Cu6PNbS8 (P-4m2)

Cu6PNbS8 was built from Ag6TaNbS8 (P-4m2; itself a constructed crystal) by replacing Ta by P, then replacing Ag by Cu.

The geometry is from HSE06 (VASP, 500 eV cutoff) under symmetry constraints. Values from r2SCAN (VASP), the machine-learned potential SevenNet-l3i5 and PBEsol (VASP) follow a separate relaxation.

Computing times, on virtual CPUs of a shared Intel Xeon server
Method | k-points | One run
HSE06 (VASP) | 2×2×3 | 10 min on 16 CPUs
PBEsol (VASP) | 3×3×5 | 5.6 min on 1 CPU
r2SCAN (VASP) | 3×3×5 | 6.5 min on 4 CPUs
SevenNet-l3i5 | n/a | under 1 s on 1 CPU
One run is the wall time to compute the 16-atom cell from scratch, at fixed geometry with those k-points, plus any analysis of its bands, orbitals and charges, which differs between methods. Semilocal runs correct the energies, forces and stresses of HSE06 (VASP) for a coarse k-mesh, and a single run's time leaves them out.

The formation energy's elemental references include orthorhombic P and the S8 molecule. The HSE06 k-mesh is coarse, which can put its gap about 0.05 eV off.

data_Cu6PNbS8
_symmetry_space_group_name_H-M 'P-4m2'
_symmetry_Int_Tables_number 115
_cell_length_a 8.045
_cell_length_b 8.045
_cell_length_c 5.604
_cell_angle_alpha 90
_cell_angle_beta 90
_cell_angle_gamma 90
loop_
_atom_site_label
_atom_site_fract_x
_atom_site_fract_y
_atom_site_fract_z
S1 0 0.2332 0.2622
S2 0.5 0.2891 0.2956
Nb1 0 0 0.5
Cu1 0 0 0
Cu2 0.5 0.5 0
Cu3 0.2381 0.2381 0.5
P1 0.5 0.5 0.5

At 0 K, SevenNet-l3i5 finds no imaginary vibration in a supercell of 32 atoms.

Property | HSE06 | r2SCAN | SevenNet-l3i5 | PBEsol
Band gap (eV) | 2.54 | 1.53 | n/a | 1.23
Formation energy (eV/atom) | −0.514 | −0.468 | −0.402 | −0.384
Volume per atom (Å³) | 22.67 | 21.59 | 21.92 | 20.87
Bulk modulus (GPa) | n/a | n/a | 29 | n/a
Harmonic-mean electron mass (m_e) | n/a | n/a | n/a | 1.802
Harmonic-mean hole mass (m_e) | n/a | 0.97 | n/a | 0.88

In HSE06 the gap is indirect.